Relaxed structures from a DFT study of an adlayer of C2H5 on Al-terminated Al3Ti(110)

They can include metastable forms and reference structures, such as a clean host or a free molecule. Learned potentials proposed many of the starting structures, and made any amorphous part.

A slab (Al66C12H30Ti18), relaxed in rev-vdW-DF2 with the first 48 atoms held:
126
Lattice="10.842 0 0 -2.7105 12.9145 0 0 0 27.5" pbc="T T F"
Al 1.355 2.152 6
Al 4.066 2.152 6
Al 6.776 2.152 6
Al 9.487 2.152 6
Al -1.355 6.457 6
Al 1.355 6.457 6
Al 4.066 6.457 6
Al 6.776 6.457 6
Al -1.355 10.762 6
Al 1.355 10.762 6
Al 4.066 10.762 6
Al 6.776 10.762 6
Al 0 0 7.355
Ti 2.711 0 7.355
Al 5.421 0 7.355
Ti 8.132 0 7.355
Ti 0 4.305 7.355
Al 2.71 4.305 7.355
Ti 5.421 4.305 7.355
Al 8.132 4.305 7.355
Al 0 8.61 7.355
Ti 2.711 8.61 7.355
Al 5.421 8.61 7.355
Ti 8.131 8.61 7.355
Al 1.355 2.152 8.71
Al 4.066 2.152 8.71
Al 6.776 2.152 8.71
Al 9.487 2.152 8.71
Al -1.355 6.457 8.71
Al 1.355 6.457 8.71
Al 4.066 6.457 8.71
Al 6.776 6.457 8.71
Al -1.355 10.762 8.71
Al 1.355 10.762 8.71
Al 4.066 10.762 8.71
Al 6.776 10.762 8.71
Ti 0 0 10.066
Al 2.711 0 10.066
Ti 5.421 0 10.066
Al 8.132 0 10.066
Al 0 4.305 10.066
Ti 2.71 4.305 10.066
Al 5.421 4.305 10.066
Ti 8.132 4.305 10.066
Ti 0 8.61 10.066
Al 2.711 8.61 10.066
Ti 5.421 8.61 10.066
Al 8.131 8.61 10.066
Al 1.334 2.151 11.328
Al 6.755 2.151 11.327
Al -1.334 6.458 11.327
Al 4.087 6.458 11.327
Al -1.357 10.763 11.326
Al 4.064 10.763 11.326
Al 4.041 2.159 11.486
Al 9.462 2.158 11.486
Al 1.381 6.451 11.485
Al 6.802 6.451 11.485
Al 1.355 10.763 11.488
Al 6.776 10.762 11.488
Ti 2.657 0 12.743
Ti 8.078 0 12.743
Ti 0 4.305 12.741
Ti 5.421 4.305 12.741
Ti 2.765 8.608 12.739
Ti 8.186 8.608 12.739
Al 2.71 4.305 12.983
Al 8.131 4.305 12.983
Al 0.066 8.611 12.986
Al 5.487 8.611 12.986
Al 2.645 12.907 12.993
Al 8.065 12.907 12.993
Al 1.329 2.161 13.923
Al 6.75 2.161 13.923
Al -1.33 6.449 13.924
Al 4.091 6.449 13.924
Al -1.353 10.757 13.921
Al 4.068 10.757 13.92
Al 4.036 2.117 14.335
Al 9.457 2.117 14.335
Al 1.385 6.498 14.338
Al 6.806 6.498 14.338
Al 1.355 10.754 14.353
Al 6.776 10.753 14.353
C 4.04 2.189 16.36
C 9.462 2.183 16.36
C 1.373 6.453 16.363
C 6.795 6.454 16.363
C 1.362 10.761 16.377
C 6.781 10.758 16.377
H 3.493 3.109 16.639
H 8.918 3.104 16.642
H 3.425 1.344 16.715
H 8.843 1.339 16.712
H 0.618 3.01 16.722
H 6.035 3.026 16.719
H -0.586 5.536 16.728
H 4.836 5.539 16.731
H 1.959 5.563 16.659
H 7.381 5.564 16.659
H -0.608 7.314 16.749
H 1.95 7.33 16.705
H 4.815 7.316 16.749
H 7.372 7.332 16.704
H 0.7 9.934 16.693
H 6.113 9.935 16.691
H 0.864 11.694 16.696
H 6.289 11.694 16.697
H 0.557 1.234 16.76
H 5.981 1.25 16.764
H 3.236 9.689 16.761
H 8.647 9.672 16.764
H -2.009 11.439 16.758
H 3.409 11.457 16.754
C -0.002 2.148 17.026
C 5.419 2.163 17.026
C -0.007 6.429 17.025
C 5.415 6.431 17.026
C 2.734 10.631 17.044
C 8.152 10.618 17.046
H -0.068 2.172 18.127
H 5.352 2.192 18.128
H 0.056 6.42 18.127
H 5.48 6.424 18.128
H 2.669 10.647 18.145
H 8.084 10.634 18.148

A slab (Al66C12H30Ti18), relaxed in rev-vdW-DF2 with the first 48 atoms held:
126
Lattice="10.842 0 0 -2.7105 12.9145 0 0 0 27.5" pbc="T T F"
Al 1.355 2.152 6
Al 4.066 2.152 6
Al 6.776 2.152 6
Al 9.487 2.152 6
Al -1.355 6.457 6
Al 1.355 6.457 6
Al 4.066 6.457 6
Al 6.776 6.457 6
Al -1.355 10.762 6
Al 1.355 10.762 6
Al 4.066 10.762 6
Al 6.776 10.762 6
Al 0 0 7.355
Ti 2.711 0 7.355
Al 5.421 0 7.355
Ti 8.132 0 7.355
Ti 0 4.305 7.355
Al 2.71 4.305 7.355
Ti 5.421 4.305 7.355
Al 8.132 4.305 7.355
Al 0 8.61 7.355
Ti 2.711 8.61 7.355
Al 5.421 8.61 7.355
Ti 8.131 8.61 7.355
Al 1.355 2.152 8.71
Al 4.066 2.152 8.71
Al 6.776 2.152 8.71
Al 9.487 2.152 8.71
Al -1.355 6.457 8.71
Al 1.355 6.457 8.71
Al 4.066 6.457 8.71
Al 6.776 6.457 8.71
Al -1.355 10.762 8.71
Al 1.355 10.762 8.71
Al 4.066 10.762 8.71
Al 6.776 10.762 8.71
Ti 0 0 10.066
Al 2.711 0 10.066
Ti 5.421 0 10.066
Al 8.132 0 10.066
Al 0 4.305 10.066
Ti 2.71 4.305 10.066
Al 5.421 4.305 10.066
Ti 8.132 4.305 10.066
Ti 0 8.61 10.066
Al 2.711 8.61 10.066
Ti 5.421 8.61 10.066
Al 8.131 8.61 10.066
Al 1.334 2.151 11.328
Al 6.755 2.151 11.327
Al -1.334 6.457 11.327
Al 4.087 6.458 11.327
Al -1.356 10.763 11.326
Al 4.064 10.763 11.327
Al 4.041 2.158 11.485
Al 9.462 2.158 11.485
Al 1.381 6.45 11.485
Al 6.802 6.45 11.485
Al 1.354 10.762 11.488
Al 6.776 10.762 11.488
Ti 2.657 0 12.743
Ti 8.078 -0.001 12.743
Ti 0 4.304 12.741
Ti 5.421 4.305 12.741
Ti 2.765 8.607 12.74
Ti 8.186 8.608 12.739
Al 2.711 4.304 12.982
Al 8.131 4.304 12.984
Al 0.067 8.61 12.987
Al 5.488 8.61 12.986
Al 2.645 12.906 12.993
Al 8.066 12.907 12.992
Al 1.329 2.161 13.923
Al 6.75 2.161 13.923
Al -1.33 6.449 13.924
Al 4.091 6.449 13.924
Al -1.352 10.756 13.92
Al 4.069 10.756 13.921
Al 4.036 2.115 14.336
Al 9.457 2.115 14.335
Al 1.385 6.496 14.338
Al 6.806 6.496 14.338
Al 1.356 10.753 14.354
Al 6.777 10.753 14.354
C 4.04 2.183 16.36
C 9.462 2.167 16.361
C 1.375 6.434 16.363
C 6.792 6.44 16.363
C 1.362 10.758 16.377
C 6.786 10.751 16.378
H 3.491 3.1 16.641
H 8.941 3.099 16.65
H 1.982 5.555 16.65
H 3.427 1.335 16.713
H 8.823 1.336 16.707
H 0.638 2.944 16.73
H 6.033 3.025 16.721
H -0.562 5.469 16.719
H 4.823 5.542 16.721
H 7.368 5.542 16.653
H 1.932 7.321 16.712
H 7.378 7.309 16.711
H 0.696 9.932 16.692
H 6.103 9.939 16.69
H 0.867 11.692 16.697
H 6.311 11.694 16.702
H 0.534 1.169 16.752
H 5.984 1.248 16.762
H -0.624 7.246 16.76
H 4.82 7.32 16.752
H 8.632 9.629 16.754
H 3.23 9.676 16.763
H -1.992 11.391 16.759
H 3.412 11.443 16.756
C -0.003 2.094 17.026
C 5.419 2.16 17.026
C -0.004 6.371 17.026
C 5.411 6.426 17.023
C 2.733 10.621 17.045
C 8.154 10.581 17.043
H -0.068 2.111 18.128
H 5.353 2.186 18.128
H 0.061 6.352 18.128
H 5.474 6.409 18.125
H 2.667 10.638 18.147
H 8.089 10.592 18.145

A slab (Al66C12H30Ti18), relaxed in rev-vdW-DF2 with the first 48 atoms held:
126
Lattice="10.842 0 0 -2.7105 12.9145 0 0 0 27.5" pbc="T T F"
Al 1.355 2.152 6
Al 4.066 2.152 6
Al 6.776 2.152 6
Al 9.487 2.152 6
Al -1.355 6.457 6
Al 1.355 6.457 6
Al 4.066 6.457 6
Al 6.776 6.457 6
Al -1.355 10.762 6
Al 1.355 10.762 6
Al 4.066 10.762 6
Al 6.776 10.762 6
Al 0 0 7.355
Ti 2.711 0 7.355
Al 5.421 0 7.355
Ti 8.132 0 7.355
Ti 0 4.305 7.355
Al 2.71 4.305 7.355
Ti 5.421 4.305 7.355
Al 8.132 4.305 7.355
Al 0 8.61 7.355
Ti 2.711 8.61 7.355
Al 5.421 8.61 7.355
Ti 8.131 8.61 7.355
Al 1.355 2.152 8.71
Al 4.066 2.152 8.71
Al 6.776 2.152 8.71
Al 9.487 2.152 8.71
Al -1.355 6.457 8.71
Al 1.355 6.457 8.71
Al 4.066 6.457 8.71
Al 6.776 6.457 8.71
Al -1.355 10.762 8.71
Al 1.355 10.762 8.71
Al 4.066 10.762 8.71
Al 6.776 10.762 8.71
Ti 0 0 10.066
Al 2.711 0 10.066
Ti 5.421 0 10.066
Al 8.132 0 10.066
Al 0 4.305 10.066
Ti 2.71 4.305 10.066
Al 5.421 4.305 10.066
Ti 8.132 4.305 10.066
Ti 0 8.61 10.066
Al 2.711 8.61 10.066
Ti 5.421 8.61 10.066
Al 8.131 8.61 10.066
Al 1.377 2.153 11.327
Al 6.798 2.153 11.328
Al 1.356 6.457 11.326
Al 6.777 6.457 11.326
Al 1.334 10.762 11.327
Al 6.755 10.762 11.327
Al 4.091 2.147 11.486
Al 9.512 2.147 11.486
Al -1.355 6.457 11.488
Al 4.066 6.457 11.488
Al -1.381 10.769 11.485
Al 4.04 10.769 11.485
Ti 2.711 0 12.741
Ti 8.131 0 12.741
Ti 0.054 4.305 12.743
Ti 5.475 4.305 12.743
Ti 2.656 8.611 12.739
Ti 8.077 8.612 12.739
Al 0 0 12.983
Al 5.421 0 12.984
Al 2.776 4.312 12.993
Al 8.197 4.312 12.993
Al -0.067 8.609 12.986
Al 5.354 8.609 12.986
Al 1.382 2.144 13.923
Al 6.803 2.144 13.923
Al 1.352 6.463 13.92
Al 6.774 6.463 13.92
Al 1.33 10.771 13.923
Al 6.751 10.77 13.924
Al 4.096 2.189 14.335
Al 9.517 2.188 14.335
Al -1.386 10.722 14.338
Al 4.035 10.721 14.338
Al -1.356 6.466 14.353
Al 4.065 6.466 14.353
C 4.09 2.126 16.36
C 9.513 2.124 16.36
C 4.058 6.463 16.377
C 9.479 6.468 16.377
C -1.372 10.776 16.363
C 4.049 10.767 16.363
H 4.631 1.204 16.645
H 10.053 1.202 16.643
H 2.089 1.306 16.724
H 7.511 1.304 16.724
H 4.712 2.969 16.711
H 10.135 2.967 16.711
H -0.876 5.531 16.701
H 4.549 5.528 16.699
H -0.69 7.289 16.689
H 4.726 7.286 16.691
H -1.943 9.896 16.709
H 3.474 9.888 16.705
H 6.031 9.909 16.748
H -1.964 11.663 16.654
H 0.581 11.707 16.722
H 3.462 11.656 16.659
H 6.007 11.686 16.727
H 2.156 3.082 16.757
H 7.579 3.08 16.76
H 2.005 5.785 16.755
H 7.424 5.8 16.758
H 2.193 7.551 16.759
H 7.619 7.566 16.756
H 0.614 9.929 16.752
C 2.712 2.167 17.026
C 8.135 2.164 17.026
C 2.687 6.606 17.044
C 8.109 6.619 17.043
C 0.008 10.812 17.024
C 5.429 10.793 17.024
H 2.777 2.145 18.127
H 8.201 2.141 18.128
H 2.752 6.59 18.145
H 8.174 6.608 18.145
H -0.055 10.827 18.126
H 5.366 10.802 18.126

A slab (Al66C12H30Ti18), relaxed in rev-vdW-DF2 with the first 48 atoms held:
126
Lattice="10.842 0 0 -2.7105 12.9145 0 0 0 27.5" pbc="T T F"
Al 1.355 2.152 6
Al 4.066 2.152 6
Al 6.776 2.152 6
Al 9.487 2.152 6
Al -1.355 6.457 6
Al 1.355 6.457 6
Al 4.066 6.457 6
Al 6.776 6.457 6
Al -1.355 10.762 6
Al 1.355 10.762 6
Al 4.066 10.762 6
Al 6.776 10.762 6
Al 0 0 7.355
Ti 2.711 0 7.355
Al 5.421 0 7.355
Ti 8.132 0 7.355
Ti 0 4.305 7.355
Al 2.71 4.305 7.355
Ti 5.421 4.305 7.355
Al 8.132 4.305 7.355
Al 0 8.61 7.355
Ti 2.711 8.61 7.355
Al 5.421 8.61 7.355
Ti 8.131 8.61 7.355
Al 1.355 2.152 8.71
Al 4.066 2.152 8.71
Al 6.776 2.152 8.71
Al 9.487 2.152 8.71
Al -1.355 6.457 8.71
Al 1.355 6.457 8.71
Al 4.066 6.457 8.71
Al 6.776 6.457 8.71
Al -1.355 10.762 8.71
Al 1.355 10.762 8.71
Al 4.066 10.762 8.71
Al 6.776 10.762 8.71
Ti 0 0 10.066
Al 2.711 0 10.066
Ti 5.421 0 10.066
Al 8.132 0 10.066
Al 0 4.305 10.066
Ti 2.71 4.305 10.066
Al 5.421 4.305 10.066
Ti 8.132 4.305 10.066
Ti 0 8.61 10.066
Al 2.711 8.61 10.066
Ti 5.421 8.61 10.066
Al 8.131 8.61 10.066
Al 1.337 2.152 11.328
Al 6.758 2.152 11.328
Al -1.333 6.457 11.327
Al 4.088 6.457 11.327
Al -1.357 10.762 11.326
Al 4.064 10.762 11.326
Al 4.042 2.159 11.486
Al 9.463 2.159 11.486
Al 1.382 6.449 11.486
Al 6.803 6.449 11.486
Al 1.353 10.761 11.487
Al 6.774 10.761 11.487
Ti 0.001 4.303 12.746
Ti 5.422 4.303 12.746
Ti 2.765 8.607 12.739
Ti 8.186 8.607 12.739
Ti -0.054 12.912 12.739
Ti 5.367 12.912 12.739
Al 2.71 4.297 12.99
Al 8.131 4.297 12.99
Al 0.066 8.61 12.986
Al 5.487 8.61 12.986
Al 2.644 12.899 12.986
Al 8.065 12.899 12.986
Al 1.325 2.147 13.923
Al 6.747 2.147 13.923
Al -1.331 6.446 13.923
Al 4.09 6.446 13.922
Al -1.352 10.755 13.92
Al 4.069 10.755 13.921
Al 4.037 2.103 14.335
Al 9.458 2.103 14.335
Al 1.385 6.501 14.337
Al 6.806 6.501 14.337
Al 1.354 10.759 14.354
Al 6.775 10.759 14.354
C 4.024 2.192 16.358
C 9.446 2.192 16.359
C 1.368 6.496 16.363
C 6.788 6.495 16.363
C 1.367 10.792 16.378
C 6.789 10.792 16.378
H 4.518 3.137 16.645
H 9.94 3.137 16.645
H 4.688 1.379 16.705
H 10.112 1.379 16.704
H 1.974 2.893 16.708
H 7.396 2.892 16.71
H 1.883 5.57 16.68
H 7.304 5.57 16.679
H -0.657 5.74 16.743
H 4.764 5.739 16.742
H 2.008 7.334 16.689
H 7.429 7.334 16.689
H -0.543 7.514 16.721
H 4.878 7.513 16.721
H 0.732 9.948 16.706
H 6.155 9.947 16.707
H -2.031 11.562 16.74
H 3.389 11.56 16.742
H 0.839 11.712 16.684
H 6.261 11.712 16.685
H 2.152 1.126 16.774
H 7.576 1.125 16.775
H 3.275 9.787 16.773
H 8.699 9.789 16.771
C 2.65 2.079 17.026
C 8.074 2.078 17.027
C -0.012 6.593 17.02
C 5.409 6.592 17.02
C 2.743 10.716 17.044
C 8.166 10.717 17.042
H 2.713 2.131 18.126
H 8.137 2.13 18.127
H 0.049 6.604 18.122
H 5.469 6.602 18.122
H 2.678 10.743 18.145
H 8.103 10.745 18.144

A slab (Al66C14H35Ti18), relaxed in rev-vdW-DF2 with the first 48 atoms held:
133
Lattice="10.842 0 0 -2.7105 12.9145 0 0 0 27.5" pbc="T T F"
Al 1.355 2.152 6
Al 4.066 2.152 6
Al 6.776 2.152 6
Al 9.487 2.152 6
Al -1.355 6.457 6
Al 1.355 6.457 6
Al 4.066 6.457 6
Al 6.776 6.457 6
Al -1.355 10.762 6
Al 1.355 10.762 6
Al 4.066 10.762 6
Al 6.776 10.762 6
Al 0 0 7.355
Ti 2.711 0 7.355
Al 5.421 0 7.355
Ti 8.132 0 7.355
Ti 0 4.305 7.355
Al 2.71 4.305 7.355
Ti 5.421 4.305 7.355
Al 8.132 4.305 7.355
Al 0 8.61 7.355
Ti 2.711 8.61 7.355
Al 5.421 8.61 7.355
Ti 8.131 8.61 7.355
Al 1.355 2.152 8.71
Al 4.066 2.152 8.71
Al 6.776 2.152 8.71
Al 9.487 2.152 8.71
Al -1.355 6.457 8.71
Al 1.355 6.457 8.71
Al 4.066 6.457 8.71
Al 6.776 6.457 8.71
Al -1.355 10.762 8.71
Al 1.355 10.762 8.71
Al 4.066 10.762 8.71
Al 6.776 10.762 8.71
Ti 0 0 10.066
Al 2.711 0 10.066
Ti 5.421 0 10.066
Al 8.132 0 10.066
Al 0 4.305 10.066
Ti 2.71 4.305 10.066
Al 5.421 4.305 10.066
Ti 8.132 4.305 10.066
Ti 0 8.61 10.066
Al 2.711 8.61 10.066
Ti 5.421 8.61 10.066
Al 8.131 8.61 10.066
Al 1.364 2.152 11.325
Al 6.781 2.152 11.323
Al 1.379 6.456 11.33
Al 6.797 6.457 11.322
Al -1.37 10.76 11.285
Al 4.042 10.78 11.448
Al 4.078 2.143 11.489
Al 9.494 2.157 11.472
Al -1.334 6.45 11.475
Al 4.097 6.471 11.491
Al 1.318 10.744 11.463
Al 6.772 10.771 11.466
Ti 2.669 -0.001 12.737
Ti 8.106 0.022 12.731
Ti 0.06 4.299 12.741
Ti 5.481 4.304 12.734
Ti 2.698 8.608 12.75
Ti 8.135 8.604 12.733
Al 10.798 0.04 12.938
Al -0.012 8.566 12.933
Al 2.783 4.315 12.97
Al 8.197 4.301 12.98
Al 5.409 8.69 13.05
Al 2.664 12.865 12.992
Al -1.379 10.757 13.847
Al 6.781 2.138 13.914
Al 1.377 2.159 13.92
Al 1.386 6.476 13.931
Al 6.795 6.485 13.911
Al 9.497 2.146 14.341
Al 4.079 2.18 14.347
Al -1.329 6.411 14.329
Al 4.091 6.442 14.341
Al 1.291 10.699 14.278
Al 4.045 10.775 14.261
Al 6.802 10.841 14.281
H -0.162 9.595 16.084
C 0.674 10.311 16.189
C 7.344 10.938 16.244
C 3.887 11.281 16.232
C 9.516 6.227 16.349
H 8.571 9.121 16.317
H 8.18 11.66 16.302
H 2.909 11.774 16.349
C 9.535 2.039 16.363
C 4.069 2.284 16.369
C 4.108 6.296 16.362
H 4.633 12.074 16.41
H 9.068 1.074 16.631
H 3.495 3.197 16.609
H 7.786 4.898 16.553
H 4.72 5.411 16.608
H -0.568 5.462 16.59
H -0.479 12.144 16.557
H 0.762 1.379 16.681
H 3.47 1.438 16.743
H 8.854 2.824 16.734
H 6.036 3.185 16.718
H 2.168 5.324 16.68
H 4.665 7.173 16.737
H 1.477 9.736 16.675
H 6.028 1.411 16.835
H 0.542 3.139 16.791
H 7.399 6.614 16.777
H 2.117 7.093 16.832
H -0.953 7.177 16.773
H 6.523 11.404 16.811
H 6.917 8.882 16.868
C 7.749 9.603 16.872
C 0.068 2.17 17.022
C 8.169 5.846 16.966
C 2.737 6.202 17.036
H 3.394 9.282 16.997
C 5.438 2.319 17.052
C 0.253 11.493 17.065
C 4.042 10.139 17.238
H 5.07 9.755 17.259
H 1.111 12.13 17.33
H 8.08 9.718 17.919
H -0.207 11.158 18.011
H 0.015 2.087 18.122
H 8.231 5.721 18.062
H 2.815 6.108 18.133
H 5.355 2.391 18.15
H 3.792 10.46 18.264

A slab (Al66C14H35Ti18), relaxed in rev-vdW-DF2 with the first 48 atoms held:
133
Lattice="10.842 0 0 -2.7105 12.9145 0 0 0 27.5" pbc="T T F"
Al 1.355 2.152 6
Al 4.066 2.152 6
Al 6.776 2.152 6
Al 9.487 2.152 6
Al -1.355 6.457 6
Al 1.355 6.457 6
Al 4.066 6.457 6
Al 6.776 6.457 6
Al -1.355 10.762 6
Al 1.355 10.762 6
Al 4.066 10.762 6
Al 6.776 10.762 6
Al 0 0 7.355
Ti 2.711 0 7.355
Al 5.421 0 7.355
Ti 8.132 0 7.355
Ti 0 4.305 7.355
Al 2.71 4.305 7.355
Ti 5.421 4.305 7.355
Al 8.132 4.305 7.355
Al 0 8.61 7.355
Ti 2.711 8.61 7.355
Al 5.421 8.61 7.355
Ti 8.131 8.61 7.355
Al 1.355 2.152 8.71
Al 4.066 2.152 8.71
Al 6.776 2.152 8.71
Al 9.487 2.152 8.71
Al -1.355 6.457 8.71
Al 1.355 6.457 8.71
Al 4.066 6.457 8.71
Al 6.776 6.457 8.71
Al -1.355 10.762 8.71
Al 1.355 10.762 8.71
Al 4.066 10.762 8.71
Al 6.776 10.762 8.71
Ti 0 0 10.066
Al 2.711 0 10.066
Ti 5.421 0 10.066
Al 8.132 0 10.066
Al 0 4.305 10.066
Ti 2.71 4.305 10.066
Al 5.421 4.305 10.066
Ti 8.132 4.305 10.066
Ti 0 8.61 10.066
Al 2.711 8.61 10.066
Ti 5.421 8.61 10.066
Al 8.131 8.61 10.066
Al 4.081 2.151 11.324
Al 9.502 2.156 11.325
Al 1.337 6.455 11.286
Al 1.369 10.762 11.325
Al 6.786 10.764 11.322
Al 6.752 6.462 11.445
Al 1.371 2.148 11.474
Al 6.802 2.166 11.485
Al 4.023 6.434 11.464
Al 9.48 6.468 11.466
Al -1.349 10.772 11.473
Al 4.084 10.751 11.495
Ti 2.768 0 12.737
Ti 8.187 0.008 12.739
Ti -0.002 4.302 12.735
Ti 5.401 4.289 12.734
Ti 2.665 8.606 12.737
Ti 8.101 8.622 12.737
Al 2.695 4.258 12.928
Al -0.049 8.655 12.937
Al 8.12 4.369 13.007
Al 5.373 8.532 13.04
Al -2.649 12.904 12.976
Al 2.779 12.911 12.977
Al 4.098 2.154 13.922
Al 9.514 2.168 13.918
Al 1.323 6.451 13.852
Al 6.766 10.732 13.909
Al 1.364 10.754 13.92
Al 1.382 2.114 14.338
Al 6.798 2.148 14.338
Al 3.991 6.404 14.273
Al 6.744 6.403 14.272
Al -1.344 6.58 14.285
Al -1.354 10.775 14.341
Al 4.072 10.794 14.351
H 2.394 5.411 16.055
C 3.331 5.993 16.169
C -0.739 6.777 16.226
H 0.183 7.388 16.213
C 6.762 6.506 16.306
C 1.5 2.087 16.361
C 6.856 2.241 16.361
H 7.641 8.504 16.44
C -1.408 10.949 16.362
C 4.002 10.985 16.368
H 0.235 4.836 16.458
H 5.881 8.497 16.488
H 2.162 12.163 16.545
H 7.788 12.391 16.513
H 3.386 1.006 16.639
H 6.526 3.26 16.633
H 4.041 5.275 16.616
H 2.462 7.957 16.616
H -0.603 11.65 16.643
H 4.693 11.806 16.624
H 0.856 1.25 16.683
H 6.075 1.554 16.732
H 9.003 2.592 16.663
H 3.559 2.777 16.68
H 1.017 3.003 16.737
H 5.895 5.955 16.697
H 7.648 5.955 16.655
H -1.484 7.399 16.746
H 7.282 10.709 16.742
H 8.527 0.888 16.785
C 6.773 7.943 16.822
H -1.126 9.967 16.782
H 4.436 10.068 16.8
H 1.921 10.417 16.772
C 8.099 11.425 16.942
C 2.897 1.939 16.967
C 8.201 1.916 17.014
C -0.495 5.472 16.983
C 2.62 11.252 16.966
H 9.427 4.875 17.083
C 3.093 7.187 17.095
H 4.036 7.677 17.375
H 6.802 7.996 17.925
H -0.109 5.648 18.002
H 2.59 6.886 18.03
H 8.143 11.554 18.038
H 2.876 1.922 18.071
H 8.17 2.014 18.113
H 2.656 11.387 18.062

A slab (Al66C14H35Ti18), relaxed in rev-vdW-DF2 with the first 48 atoms held:
133
Lattice="10.842 0 0 -2.7105 12.9145 0 0 0 27.5" pbc="T T F"
Al 1.355 2.152 6
Al 4.066 2.152 6
Al 6.776 2.152 6
Al 9.487 2.152 6
Al -1.355 6.457 6
Al 1.355 6.457 6
Al 4.066 6.457 6
Al 6.776 6.457 6
Al -1.355 10.762 6
Al 1.355 10.762 6
Al 4.066 10.762 6
Al 6.776 10.762 6
Al 0 0 7.355
Ti 2.711 0 7.355
Al 5.421 0 7.355
Ti 8.132 0 7.355
Ti 0 4.305 7.355
Al 2.71 4.305 7.355
Ti 5.421 4.305 7.355
Al 8.132 4.305 7.355
Al 0 8.61 7.355
Ti 2.711 8.61 7.355
Al 5.421 8.61 7.355
Ti 8.131 8.61 7.355
Al 1.355 2.152 8.71
Al 4.066 2.152 8.71
Al 6.776 2.152 8.71
Al 9.487 2.152 8.71
Al -1.355 6.457 8.71
Al 1.355 6.457 8.71
Al 4.066 6.457 8.71
Al 6.776 6.457 8.71
Al -1.355 10.762 8.71
Al 1.355 10.762 8.71
Al 4.066 10.762 8.71
Al 6.776 10.762 8.71
Ti 0 0 10.066
Al 2.711 0 10.066
Ti 5.421 0 10.066
Al 8.132 0 10.066
Al 0 4.305 10.066
Ti 2.71 4.305 10.066
Al 5.421 4.305 10.066
Ti 8.132 4.305 10.066
Ti 0 8.61 10.066
Al 2.711 8.61 10.066
Ti 5.421 8.61 10.066
Al 8.131 8.61 10.066
Al 4.082 2.148 11.303
Al 9.502 2.153 11.348
Al 1.338 6.456 11.287
Al 1.366 10.76 11.322
Al 6.783 10.761 11.325
Al 6.753 6.465 11.444
Al 1.378 2.15 11.478
Al 6.795 2.164 11.49
Al 4.026 6.437 11.464
Al 9.482 6.469 11.466
Al 4.084 10.75 11.495
Al -1.35 10.772 11.472
Ti 8.186 0.009 12.742
Ti -0.003 4.305 12.742
Ti 5.401 4.301 12.732
Ti 2.669 8.607 12.741
Ti 8.104 8.624 12.734
Ti 0.058 12.906 12.732
Al 2.693 4.278 12.922
Al -0.045 8.662 12.925
Al 0.062 0.008 12.989
Al 5.489 0.001 12.96
Al 8.115 4.374 13.028
Al 5.379 8.543 13.035
Al 4.077 2.157 13.878
Al 1.323 6.462 13.856
Al 6.784 10.744 13.912
Al 1.383 10.764 13.919
Al 9.491 2.176 13.96
Al 1.369 2.136 14.329
Al 6.792 2.125 14.335
Al 3.991 6.413 14.279
Al 6.749 6.424 14.277
Al -1.342 6.583 14.283
Al -1.345 10.769 14.342
Al 4.082 10.801 14.351
H 2.437 5.32 16.022
C 3.362 5.911 16.165
C -0.718 6.797 16.218
H 0.189 7.433 16.191
C 1.62 2.012 16.337
C 6.309 2.146 16.312
C 6.744 6.56 16.31
H 5.418 2.787 16.443
H 7.501 8.607 16.436
C -1.224 10.789 16.364
C 4.082 10.973 16.368
H 5.985 1.114 16.544
H 2.366 1.219 16.516
H 0.291 4.863 16.453
H 5.743 8.501 16.451
H 4.089 5.184 16.569
H 3.203 11.594 16.617
H 0.633 11.927 16.641
H 5.565 12.575 16.551
H 2.089 2.958 16.667
H 5.912 5.957 16.703
H 7.662 6.075 16.675
H -1.473 7.405 16.742
H 2.448 7.824 16.729
H -1.665 9.846 16.726
H 0.856 10.162 16.671
H -1.901 11.595 16.699
H -0.157 0.811 16.795
C 6.659 8.002 16.807
H 3.877 9.976 16.794
H 6.235 10.953 16.798
H -0.38 2.555 17.03
C -0.437 5.502 16.981
C 0.17 10.979 16.965
C 5.346 11.583 16.98
C 0.344 1.733 17.135
H 7.739 3.623 17.051
H 9.494 4.898 17.104
H 8.297 1.946 17.203
C 3.103 7.046 17.158
C 7.413 2.596 17.272
H 4.035 7.543 17.46
H 6.663 8.067 17.91
H -0.035 5.695 17.991
H 2.615 6.679 18.077
H 0.153 10.988 18.069
H 5.262 11.707 18.074
H 0.546 1.612 18.214
H 7.075 2.58 18.322
